Relaxed surfaces of GaSn3Zr4Te2S2 (P-42m)

Miller indices refer to the conventional cell with roughly a = 5.5 Å, c = 17.1 Å. A slab's termination, or an adsorbate's site, needn't be the most stable one. Unless it was free, the lattice is the bulk crystal's, which may come from another functional.

A (001) slab (2 Ga, 4 S, 6 Sn, 4 Te and 8 Zr atoms), relaxed in r2SCAN:
24
Lattice="5.5485 0 0 0 5.5485 0 0 0 29.9397" pbc="T T F"
Te 1.401 1.401 7.391
Te 4.147 4.147 7.391
Zr 4.195 1.354 8.583
Zr 1.354 4.195 8.583
Ga 0 0 10.892
Sn 2.774 0 10.907
Sn 0 2.774 10.907
Sn 2.774 2.774 10.92
Zr 1.327 1.327 13.276
Zr 4.222 4.222 13.276
S 4.174 1.374 13.993
S 1.374 4.174 13.993
S 1.374 1.374 15.947
S 4.174 4.174 15.947
Zr 4.222 1.327 16.664
Zr 1.327 4.222 16.664
Ga 0 0 19.048
Sn 2.774 0 19.032
Sn 0 2.774 19.032
Sn 2.774 2.774 19.019
Zr 1.354 1.354 21.357
Zr 4.195 4.195 21.357
Te 4.147 1.401 22.549
Te 1.401 4.147 22.549

A (001) slab with F added as an adsorbate (1 F, 4 Ga, 8 S, 12 Sn, 8 Te and 16 Zr atoms), relaxed in r2SCAN with the first 24 atoms held:
49
Lattice="5.5485 5.5485 0 -5.5485 5.5485 0 0 0 29.9397" pbc="T T F"
Te 1.401 1.401 6.141
Te -1.401 4.147 6.141
Te 4.147 4.147 6.141
Te 1.401 6.95 6.141
Zr -1.354 1.354 7.333
Zr -4.195 4.195 7.333
Zr 1.354 4.195 7.333
Zr -1.354 6.902 7.333
Ga 0 0 9.642
Ga 0 5.549 9.642
Sn -2.774 2.774 9.67
Sn 0 2.774 9.657
Sn 2.774 2.774 9.67
Sn -2.774 5.549 9.657
Sn 2.774 5.549 9.657
Sn 0 8.323 9.657
Zr 1.327 1.327 12.026
Zr -1.327 4.222 12.026
Zr 4.222 4.222 12.026
Zr 1.327 6.875 12.026
S -1.374 1.374 12.743
S -4.174 4.174 12.743
S 1.374 4.174 12.743
S -1.374 6.923 12.743
S 1.367 1.367 14.693
S -1.371 4.177 14.691
S 4.176 4.176 14.693
S 1.383 6.931 14.703
Zr 1.328 4.247 15.418
Zr -1.302 6.876 15.418
Zr 4.209 6.872 15.42
Zr 1.324 9.758 15.42
Sn 2.783 2.783 17.739
Sn -0.002 2.783 17.768
Sn -2.766 5.547 17.768
Ga 0.001 5.549 17.823
Ga 5.539 5.539 17.774
Sn 2.765 5.557 17.833
Sn 0.008 8.313 17.833
Sn 2.772 8.321 17.814
Zr 1.363 1.363 20.074
Zr -1.351 4.197 20.144
Zr 4.19 4.19 20.149
Zr 1.357 6.906 20.336
Te -1.287 1.399 21.31
Te 1.399 4.032 21.309
Te -4.15 4.262 21.31
Te -1.516 6.948 21.309
F 1.37 6.919 22.296
